Relaxed structures from a DFT study of atomic Br adsorbed on Al/Sc-terminated Al3Sc(111) precovered with 12.1 N per nm²

They can include metastable forms and reference structures, such as a clean host or a free molecule. Learned potentials proposed many of the starting structures, and made any amorphous part.

A slab (Al48N14Sc16), relaxed in rev-vdW-DF2 with the first 32 atoms held:
78
Lattice="11.5808 0 0 -5.7904 10.0292 0 0 0 22.5" pbc="T T F"
Sc 0 0 6
Al 2.895 0 6
Sc 5.79 0 6
Al 8.686 0 6
Al -1.448 2.507 6
Al 1.448 2.507 6
Al 4.343 2.507 6
Al 7.238 2.507 6
Sc -2.895 5.015 6
Al 0 5.015 6
Sc 2.895 5.015 6
Al 5.79 5.015 6
Al -4.343 7.522 6
Al -1.448 7.522 6
Al 1.448 7.522 6
Al 4.343 7.522 6
Al 1.448 0.836 8.364
Al 4.343 0.836 8.364
Al 7.238 0.836 8.364
Al 10.133 0.836 8.364
Sc 0 3.343 8.364
Al 2.895 3.343 8.364
Sc 5.79 3.343 8.364
Al 8.686 3.343 8.364
Al -1.448 5.85 8.364
Al 1.448 5.85 8.364
Al 4.343 5.85 8.364
Al 7.238 5.85 8.364
Sc -2.895 8.358 8.364
Al 0 8.358 8.364
Sc 2.895 8.358 8.364
Al 5.79 8.358 8.364
Al 7.252 4.122 10.635
Al -2.842 6.709 10.649
Al 1.452 9.249 10.631
Al -0.015 1.672 10.692
Sc 2.817 1.713 10.699
Al 4.332 4.115 10.746
Al 1.374 4.245 10.703
Al -4.318 9.202 10.7
Al -1.529 9.242 10.689
Sc 8.695 1.659 10.779
Al 2.956 6.717 10.795
Al 5.721 1.584 10.944
Al -1.477 4.277 10.9
Sc 5.901 6.592 10.929
Sc 0.043 6.831 10.962
Al 4.464 9.164 10.981
N -1.508 4.27 12.845
N 5.6 1.55 12.892
N 4.49 9.095 12.943
N 8.652 1.627 12.966
Sc 2.803 4.9 13.035
Al -1.409 2.546 13.343
Al -0.02 5.157 13.348
Sc 8.238 5.202 13.291
N 6.113 6.572 13.326
N -0.073 7.009 13.329
Al 4.367 7.277 13.254
Sc 0.409 0.194 13.409
Al 7.095 2.443 13.382
Al 4.149 2.524 13.447
Sc -0.045 9.545 13.381
Al 3.002 9.939 13.496
Al 1.725 7.351 13.813
Al 5.492 4.859 13.907
N 6.999 3.945 14.288
N 1.711 9.079 14.309
N -0.184 1.851 14.404
N 1.348 4.587 14.371
N 2.85 1.839 14.527
Al -4.321 7.516 14.467
Al -1.447 7.483 14.521
Al 1.315 2.799 14.649
N -2.879 6.495 14.737
N -4.419 9.234 14.838
N -1.319 9.219 14.872
Al 2.942 0.075 14.961

A slab (Al48N14Sc16), relaxed in rev-vdW-DF2 with the first 32 atoms held:
78
Lattice="11.5808 0 0 -5.7904 10.0292 0 0 0 22.5" pbc="T T F"
Sc 0 0 6
Al 2.895 0 6
Sc 5.79 0 6
Al 8.686 0 6
Al -1.448 2.507 6
Al 1.448 2.507 6
Al 4.343 2.507 6
Al 7.238 2.507 6
Sc -2.895 5.015 6
Al 0 5.015 6
Sc 2.895 5.015 6
Al 5.79 5.015 6
Al -4.343 7.522 6
Al -1.448 7.522 6
Al 1.448 7.522 6
Al 4.343 7.522 6
Al 1.448 0.836 8.364
Al 4.343 0.836 8.364
Al 7.238 0.836 8.364
Al 10.133 0.836 8.364
Sc 0 3.343 8.364
Al 2.895 3.343 8.364
Sc 5.79 3.343 8.364
Al 8.686 3.343 8.364
Al -1.448 5.85 8.364
Al 1.448 5.85 8.364
Al 4.343 5.85 8.364
Al 7.238 5.85 8.364
Sc -2.895 8.358 8.364
Al 0 8.358 8.364
Sc 2.895 8.358 8.364
Al 5.79 8.358 8.364
Al -0.11 1.633 10.648
Al 1.506 4.188 10.625
Al 7.235 4.17 10.583
Al -4.348 9.144 10.635
Al 1.439 9.214 10.606
Al -2.788 6.691 10.655
Al 3.064 6.651 10.709
Al -1.5 9.16 10.739
Al 5.649 1.666 10.782
Sc 8.553 1.652 10.834
Al -1.383 4.206 10.828
Sc 5.942 6.629 10.893
Sc 2.747 1.597 10.966
Sc 0.146 6.744 10.964
Al 4.384 9.158 10.994
Al 4.321 4.15 11.106
N -1.337 4.25 12.745
N 4.453 9.163 12.933
N 8.594 1.725 12.973
Sc 0.117 9.859 13.025
Al -1.315 2.469 13.098
N 4.256 4.065 13.1
Sc 8.354 4.976 13.099
Al -1.545 7.653 13.097
N 0.235 6.953 13.244
Sc 0.521 0.066 13.325
Al 4.32 2.228 13.274
Sc 2.465 5.137 13.33
N 2.524 1.62 13.412
N 6.153 6.582 13.441
Al 4.481 7.407 13.376
Al 6.998 2.334 13.639
Al 8.91 0.089 13.697
Al 5.663 4.871 13.881
Al -0.468 5.339 13.966
Al -2.556 9.984 14.122
Al 1.628 7.702 14.226
N -0.319 1.608 14.317
Al 1.167 2.623 14.311
N -2.37 6.457 14.263
N 3.132 6.744 14.339
N 7.102 3.956 14.369
Al -3.993 7.352 14.379
N 1.587 9.486 14.376
N 1.011 4.391 14.521
N -4.046 9.096 14.63

A slab (Al48N14Sc16), relaxed in rev-vdW-DF2 with the first 32 atoms held:
78
Lattice="11.5808 0 0 -5.7904 10.0292 0 0 0 22.5" pbc="T T F"
Sc 0 0 6
Al 2.895 0 6
Sc 5.79 0 6
Al 8.686 0 6
Al -1.448 2.507 6
Al 1.448 2.507 6
Al 4.343 2.507 6
Al 7.238 2.507 6
Sc -2.895 5.015 6
Al 0 5.015 6
Sc 2.895 5.015 6
Al 5.79 5.015 6
Al -4.343 7.522 6
Al -1.448 7.522 6
Al 1.448 7.522 6
Al 4.343 7.522 6
Al 1.448 0.836 8.364
Al 4.343 0.836 8.364
Al 7.238 0.836 8.364
Al 10.133 0.836 8.364
Sc 0 3.343 8.364
Al 2.895 3.343 8.364
Sc 5.79 3.343 8.364
Al 8.686 3.343 8.364
Al -1.448 5.85 8.364
Al 1.448 5.85 8.364
Al 4.343 5.85 8.364
Al 7.238 5.85 8.364
Sc -2.895 8.358 8.364
Al 0 8.358 8.364
Sc 2.895 8.358 8.364
Al 5.79 8.358 8.364
Al -0.099 1.747 10.653
Al 7.313 4.155 10.671
Al 1.393 4.268 10.675
Al -2.805 6.699 10.704
Sc 0.051 6.749 10.721
Al 2.945 6.672 10.734
Al -4.306 9.11 10.67
Al -1.479 9.201 10.731
Al 1.42 9.205 10.661
Al 4.277 4.126 10.752
Al 4.359 9.139 10.833
Al 5.713 1.619 10.942
Sc 2.724 1.67 10.866
Sc 8.675 1.678 10.855
Sc 5.881 6.574 10.914
Al -1.42 4.336 11.223
N 4.324 9.178 12.792
N 5.659 1.645 12.901
Sc 0.261 0.204 12.997
N 8.625 1.72 13.062
N 2.57 1.619 13.171
Al 4.153 2.638 13.157
N -1.443 4.391 13.23
Sc 2.666 5.039 13.223
N 5.979 6.573 13.184
Al 4.302 7.403 13.16
Al -2.778 9.818 13.196
Al -1.401 2.581 13.422
Sc 0.101 9.647 13.391
Al 7.09 2.548 13.508
Sc 8.234 5.31 13.456
Al 8.82 0.029 13.687
Al 5.428 4.931 13.95
Al -4.412 7.815 13.992
Al 1.328 2.458 14.24
Al -0.103 5.141 14.237
N -0.235 1.58 14.353
N 6.933 4.061 14.399
N 3.221 6.601 14.356
N -1.555 9.411 14.444
N 1.389 4.195 14.47
N 1.722 9.308 14.593
N -3.108 6.823 14.734
N 0.033 6.835 14.816
Al 1.722 7.527 14.818
Al -1.561 7.689 14.895

A slab (Al48BrN14Sc16), relaxed in rev-vdW-DF2 with the first 32 atoms held:
79
Lattice="11.5808 0 0 -5.7904 10.0292 0 0 0 25" pbc="T T F"
Sc 0 0 6
Al 2.895 0 6
Sc 5.79 0 6
Al 8.686 0 6
Al -1.448 2.507 6
Al 1.448 2.507 6
Al 4.343 2.507 6
Al 7.238 2.507 6
Sc -2.895 5.015 6
Al 0 5.015 6
Sc 2.895 5.015 6
Al 5.79 5.015 6
Al -4.343 7.522 6
Al -1.448 7.522 6
Al 1.448 7.522 6
Al 4.343 7.522 6
Al 1.448 0.836 8.364
Al 4.343 0.836 8.364
Al 7.238 0.836 8.364
Al 10.133 0.836 8.364
Sc 0 3.343 8.364
Al 2.895 3.343 8.364
Sc 5.79 3.343 8.364
Al 8.686 3.343 8.364
Al -1.448 5.85 8.364
Al 1.448 5.85 8.364
Al 4.343 5.85 8.364
Al 7.238 5.85 8.364
Sc -2.895 8.358 8.364
Al 0 8.358 8.364
Sc 2.895 8.358 8.364
Al 5.79 8.358 8.364
Al 5.853 1.681 10.621
Al -1.43 4.115 10.636
Al -2.99 6.776 10.63
Al -1.457 9.154 10.597
Al 4.332 4.251 10.672
Al -4.318 9.219 10.748
Al 4.371 9.196 10.655
Sc 8.701 1.651 10.76
Al 1.506 4.118 10.819
Al 7.234 4.276 10.776
Sc -0.12 6.576 10.848
Al 2.799 6.646 10.786
Al 0.118 1.605 10.936
Sc 3.066 1.654 10.917
Al 1.408 9.122 10.977
Sc 5.742 6.766 11.242
N 7.113 4.44 12.726
N 0.083 1.727 12.901
N 8.673 1.761 12.872
N 1.256 9.166 12.873
Al 7.026 2.61 12.987
Sc -2.607 5.335 13.008
Sc 5.219 0.127 13.189
Al -1.414 2.741 13.161
Al 1.677 2.509 13.311
Al 0.205 4.738 13.317
N -0.411 6.504 13.3
Al 1.253 7.392 13.271
Sc 3.154 4.886 13.377
Sc 5.493 9.826 13.503
N 3.295 1.626 13.558
N 5.574 7.061 13.697
Al 8.063 0.316 13.909
Al 5.992 5.256 13.922
N 2.509 6.559 14.239
N 6.287 1.562 14.287
Al -1.569 7.429 14.43
Al -4.42 7.737 14.418
Al 3.899 7.669 14.366
N 4.682 4.246 14.537
N 3.755 9.451 14.504
N -3.132 6.502 14.559
Al 4.686 2.458 14.708
N -1.456 9.151 14.668
N -4.53 9.475 14.731
Al 2.881 0.199 14.82
Br 3.53 1.679 16.75

A slab (Al48BrN14Sc16), relaxed in rev-vdW-DF2 with the first 32 atoms held:
79
Lattice="11.5808 0 0 -5.7904 10.0292 0 0 0 25" pbc="T T F"
Sc 0 0 6
Al 2.895 0 6
Sc 5.79 0 6
Al 8.686 0 6
Al -1.448 2.507 6
Al 1.448 2.507 6
Al 4.343 2.507 6
Al 7.238 2.507 6
Sc -2.895 5.015 6
Al 0 5.015 6
Sc 2.895 5.015 6
Al 5.79 5.015 6
Al -4.343 7.522 6
Al -1.448 7.522 6
Al 1.448 7.522 6
Al 4.343 7.522 6
Al 1.448 0.836 8.364
Al 4.343 0.836 8.364
Al 7.238 0.836 8.364
Al 10.133 0.836 8.364
Sc 0 3.343 8.364
Al 2.895 3.343 8.364
Sc 5.79 3.343 8.364
Al 8.686 3.343 8.364
Al -1.448 5.85 8.364
Al 1.448 5.85 8.364
Al 4.343 5.85 8.364
Al 7.238 5.85 8.364
Sc -2.895 8.358 8.364
Al 0 8.358 8.364
Sc 2.895 8.358 8.364
Al 5.79 8.358 8.364
Al -4.363 9.173 10.542
Al -0.122 1.761 10.641
Al 1.394 4.247 10.629
Al 7.303 4.125 10.685
Sc 5.87 6.57 10.727
Al -2.777 6.703 10.731
Al 2.964 6.679 10.722
Al 1.386 9.183 10.66
Al -1.48 9.289 10.691
Sc 2.721 1.699 10.847
Al 4.255 4.128 10.772
Sc 8.605 1.612 10.878
Al 4.344 9.161 10.872
Al 5.656 1.65 11.037
Al -1.45 4.219 10.987
Sc 0.069 6.728 11.309
N -2.412 7.049 12.643
N 4.504 9.218 12.815
Sc 0.449 0.291 12.915
Al -4.092 7.889 12.851
N 5.607 1.71 13.001
N -1.407 4.335 12.979
N 6.185 6.559 13.008
Al 4.518 7.424 13.005
N 8.543 1.649 13.136
Al -1.408 2.527 13.166
Sc 2.532 4.97 13.165
Al 4.103 2.714 13.278
Sc 8.226 5.218 13.302
Al -2.531 9.949 13.342
N 2.529 1.623 13.409
Al 7.066 2.675 13.463
Sc 0.537 9.835 13.506
N 0.496 6.764 13.612
Al 9.29 0.174 14.012
Al 5.309 5.132 13.979
Al -1.206 7.54 13.969
Al -0.149 5.053 14.124
N 3.619 6.393 14.232
N -0.416 1.499 14.343
N -1.2 9.272 14.337
Al 1.188 2.414 14.445
N 6.836 4.193 14.383
Al 2.083 7.444 14.45
N 1.312 4.158 14.606
N 2.141 9.207 14.677
Br -1.853 5.961 15.82

A slab (Al48BrN14Sc16), relaxed in rev-vdW-DF2 with the first 32 atoms held:
79
Lattice="11.5808 0 0 -5.7904 10.0292 0 0 0 25" pbc="T T F"
Sc 0 0 6
Al 2.895 0 6
Sc 5.79 0 6
Al 8.686 0 6
Al -1.448 2.507 6
Al 1.448 2.507 6
Al 4.343 2.507 6
Al 7.238 2.507 6
Sc -2.895 5.015 6
Al 0 5.015 6
Sc 2.895 5.015 6
Al 5.79 5.015 6
Al -4.343 7.522 6
Al -1.448 7.522 6
Al 1.448 7.522 6
Al 4.343 7.522 6
Al 1.448 0.836 8.364
Al 4.343 0.836 8.364
Al 7.238 0.836 8.364
Al 10.133 0.836 8.364
Sc 0 3.343 8.364
Al 2.895 3.343 8.364
Sc 5.79 3.343 8.364
Al 8.686 3.343 8.364
Al -1.448 5.85 8.364
Al 1.448 5.85 8.364
Al 4.343 5.85 8.364
Al 7.238 5.85 8.364
Sc -2.895 8.358 8.364
Al 0 8.358 8.364
Sc 2.895 8.358 8.364
Al 5.79 8.358 8.364
Al 2.894 6.737 10.641
Al -1.53 9.232 10.608
Al 1.608 9.302 10.594
Al -0.031 1.645 10.656
Al 4.276 4.128 10.692
Al 7.258 4.248 10.683
Sc 5.696 6.623 10.688
Sc 2.773 1.623 10.792
Al 5.828 1.705 10.842
Al -1.429 4.405 10.754
Al -4.471 9.095 10.819
Sc 0.036 6.908 10.876
Al 4.337 9.193 10.877
Al 1.397 4.259 11.056
Sc 8.794 1.793 11.187
Al -2.969 6.714 11.226
N 5.88 1.63 12.775
Sc 0.127 9.586 12.876
N 2.717 1.574 12.976
Al 4.326 2.543 13.029
N 1.43 4.451 12.963
Al -2.774 9.759 13.056
N -3.094 6.782 13.197
Al -0.109 5.365 13.32
Sc 3.132 5.552 13.325
N 0.048 7.269 13.28
Sc 0.432 0.546 13.396
N 9.029 1.876 13.417
Al 6.832 7.648 13.357
Sc 8.334 4.684 13.546
Al 3.272 10.008 13.575
Al 1.956 2.984 14.018
Al -1.665 7.631 13.987
Al 7.22 1.867 14.076
N 5.588 6.363 14.075
N 4.848 9.25 14.147
Al -1.154 2.816 14.29
N 3.843 3.798 14.309
N -1.403 4.589 14.289
N 1.581 9.782 14.342
N 0.459 2.127 14.62
Al 5.507 4.57 14.629
N 6.988 3.585 14.691
Al 4.398 7.617 14.712
Al 1.288 7.93 14.695
N 2.757 6.926 14.792
Br -0.669 7.709 16.31

A slab (Al48BrN14Sc16), relaxed in rev-vdW-DF2 with the first 32 atoms held:
79
Lattice="11.5808 0 0 -5.7904 10.0292 0 0 0 25" pbc="T T F"
Sc 0 0 6
Al 2.895 0 6
Sc 5.79 0 6
Al 8.686 0 6
Al -1.448 2.507 6
Al 1.448 2.507 6
Al 4.343 2.507 6
Al 7.238 2.507 6
Sc -2.895 5.015 6
Al 0 5.015 6
Sc 2.895 5.015 6
Al 5.79 5.015 6
Al -4.343 7.522 6
Al -1.448 7.522 6
Al 1.448 7.522 6
Al 4.343 7.522 6
Al 1.448 0.836 8.364
Al 4.343 0.836 8.364
Al 7.238 0.836 8.364
Al 10.133 0.836 8.364
Sc 0 3.343 8.364
Al 2.895 3.343 8.364
Sc 5.79 3.343 8.364
Al 8.686 3.343 8.364
Al -1.448 5.85 8.364
Al 1.448 5.85 8.364
Al 4.343 5.85 8.364
Al 7.238 5.85 8.364
Sc -2.895 8.358 8.364
Al 0 8.358 8.364
Sc 2.895 8.358 8.364
Al 5.79 8.358 8.364
Al 1.455 9.22 10.547
Al -0.073 1.58 10.694
Al 7.276 4.12 10.67
Al 4.333 4.19 10.685
Al 1.475 4.336 10.655
Al -2.887 6.654 10.662
Al -4.428 9.19 10.712
Al -1.407 4.164 10.841
Al 2.964 6.75 10.759
Sc 0.046 6.792 10.761
Al 4.409 9.128 10.803
Al -1.642 9.239 10.825
Sc 8.706 1.57 10.934
Al 5.739 1.702 10.869
Sc 2.74 1.791 10.888
Sc 5.818 6.62 11.028
N 5.821 1.658 12.84
N -1.289 4.053 12.789
N -1.806 9.251 12.803
N 0.07 6.97 12.971
Sc 0.206 9.651 13.036
N 2.662 1.808 13.116
Al 0.147 5.122 13.083
N 8.787 1.402 13.214
Sc 8.514 5.002 13.216
Sc 3.229 5.151 13.215
Al -1.669 7.495 13.23
Al -3.432 10.025 13.22
Al -1.17 2.281 13.276
Al 4.352 7.879 13.3
Al 4.321 2.498 13.373
Al 7.313 2.426 13.524
N 5.682 6.543 13.614
Al 1.672 7.363 13.914
Al 1.52 2.852 14.118
N 1.505 4.655 14.127
Al 7.183 7.495 14.161
N -2.825 6.666 14.279
Al 3.01 9.922 14.339
N 4.287 3.939 14.413
N 7.345 3.938 14.439
Al 5.813 4.83 14.36
N 1.443 9.054 14.476
N -4.456 9.238 14.495
N 0.042 1.941 14.566
Sc -0.079 0.205 15.415
Br 9.264 0.386 16.812

A slab (Al48BrN14Sc16), relaxed in rev-vdW-DF2 with the first 32 atoms held:
79
Lattice="11.5808 0 0 -5.7904 10.0292 0 0 0 25" pbc="T T F"
Sc 0 0 6
Al 2.895 0 6
Sc 5.79 0 6
Al 8.686 0 6
Al -1.448 2.507 6
Al 1.448 2.507 6
Al 4.343 2.507 6
Al 7.238 2.507 6
Sc -2.895 5.015 6
Al 0 5.015 6
Sc 2.895 5.015 6
Al 5.79 5.015 6
Al -4.343 7.522 6
Al -1.448 7.522 6
Al 1.448 7.522 6
Al 4.343 7.522 6
Al 1.448 0.836 8.364
Al 4.343 0.836 8.364
Al 7.238 0.836 8.364
Al 10.133 0.836 8.364
Sc 0 3.343 8.364
Al 2.895 3.343 8.364
Sc 5.79 3.343 8.364
Al 8.686 3.343 8.364
Al -1.448 5.85 8.364
Al 1.448 5.85 8.364
Al 4.343 5.85 8.364
Al 7.238 5.85 8.364
Sc -2.895 8.358 8.364
Al 0 8.358 8.364
Sc 2.895 8.358 8.364
Al 5.79 8.358 8.364
Al -0.079 1.726 10.621
Al 7.265 4.147 10.626
Al -2.857 6.734 10.645
Al -4.352 9.13 10.623
Al 4.235 4.096 10.739
Al 1.445 4.26 10.703
Al -1.498 9.212 10.688
Al 1.42 9.204 10.651
Sc 8.654 1.673 10.778
Al 2.945 6.642 10.752
Sc 2.726 1.649 10.897
Al -1.426 4.262 10.86
Sc 5.861 6.561 10.885
Al 4.346 9.123 10.886
Al 5.678 1.627 10.962
Sc 0.016 6.777 11.284
N -1.307 4.408 12.828
N 4.437 9.196 12.834
N 5.703 1.651 12.908
N 8.668 1.744 12.916
Sc 0.35 0.322 13.004
Al -4.032 7.789 13.002
Sc 8.373 5.199 13.094
Al -1.343 2.614 13.201
N 6.113 6.559 13.248
Al 4.156 2.508 13.315
N 2.536 1.586 13.429
Al 4.498 7.464 13.358
Sc -0.024 9.662 13.367
Al 7.161 2.518 13.537
Sc 2.795 5.083 13.456
N 0.073 7.031 13.538
Al 8.835 0.063 13.568
Al -0.156 5.22 14.026
Al -3 9.91 14.096
N 4.302 4.025 14.206
Al 5.791 4.961 14.176
N -0.274 1.69 14.31
Al -1.656 7.505 14.292
Al 1.27 2.605 14.355
N 7.336 4.077 14.368
N 3.199 6.821 14.372
Al 1.658 7.681 14.368
N 1.283 4.344 14.542
N 1.656 9.465 14.46
N -1.492 9.251 14.704
Br -1.575 5.752 16.053

A slab (Al48N14Sc16), relaxed in rev-vdW-DF2 with the first 32 atoms held:
78
Lattice="11.5808 0 0 -5.7904 10.0292 0 0 0 25" pbc="T T F"
Sc 0 0 6
Al 2.895 0 6
Sc 5.79 0 6
Al 8.686 0 6
Al -1.448 2.507 6
Al 1.448 2.507 6
Al 4.343 2.507 6
Al 7.238 2.507 6
Sc -2.895 5.015 6
Al 0 5.015 6
Sc 2.895 5.015 6
Al 5.79 5.015 6
Al -4.343 7.522 6
Al -1.448 7.522 6
Al 1.448 7.522 6
Al 4.343 7.522 6
Al 1.448 0.836 8.364
Al 4.343 0.836 8.364
Al 7.238 0.836 8.364
Al 10.133 0.836 8.364
Sc 0 3.343 8.364
Al 2.895 3.343 8.364
Sc 5.79 3.343 8.364
Al 8.686 3.343 8.364
Al -1.448 5.85 8.364
Al 1.448 5.85 8.364
Al 4.343 5.85 8.364
Al 7.238 5.85 8.364
Sc -2.895 8.358 8.364
Al 0 8.358 8.364
Sc 2.895 8.358 8.364
Al 5.79 8.358 8.364
Al -1.522 9.206 10.645
Al 1.584 9.276 10.628
Al -0.023 1.65 10.662
Al 4.278 4.14 10.7
Al 7.245 4.226 10.668
Sc 5.696 6.629 10.666
Al 2.882 6.743 10.67
Sc 2.786 1.635 10.788
Al 5.829 1.7 10.844
Al -1.412 4.379 10.76
Sc 0.026 6.865 10.782
Al -4.47 9.11 10.803
Al 4.328 9.194 10.88
Sc 8.795 1.788 11.147
Al 1.403 4.282 11.119
Al -2.961 6.678 11.108
N 5.9 1.657 12.797
Sc 0.105 9.644 12.912
N 2.733 1.613 12.99
Al 4.344 2.581 13.02
N 1.458 4.482 13.032
Al -2.822 9.808 13.02
N -3.15 6.718 13.072
Sc 3.197 5.55 13.344
Al 6.816 7.646 13.289
Sc 0.432 0.573 13.398
N 9.054 1.912 13.416
Al 9.104 0.015 13.521
Sc 8.376 4.644 13.512
Al -0.069 5.384 13.454
N 0.034 7.272 13.593
Al -1.75 7.676 13.701
Al 7.256 1.899 14.077
Al 1.982 2.999 14.058
N 5.614 6.374 14.086
N 4.863 9.272 14.153
Al -1.135 2.823 14.328
N 3.885 3.806 14.337
N 1.626 9.81 14.34
N -1.397 4.593 14.353
Al 5.551 4.584 14.646
Al 1.479 7.974 14.554
N 0.481 2.136 14.651
N 7.031 3.604 14.71
Al 4.46 7.639 14.743
N 2.836 6.904 14.861
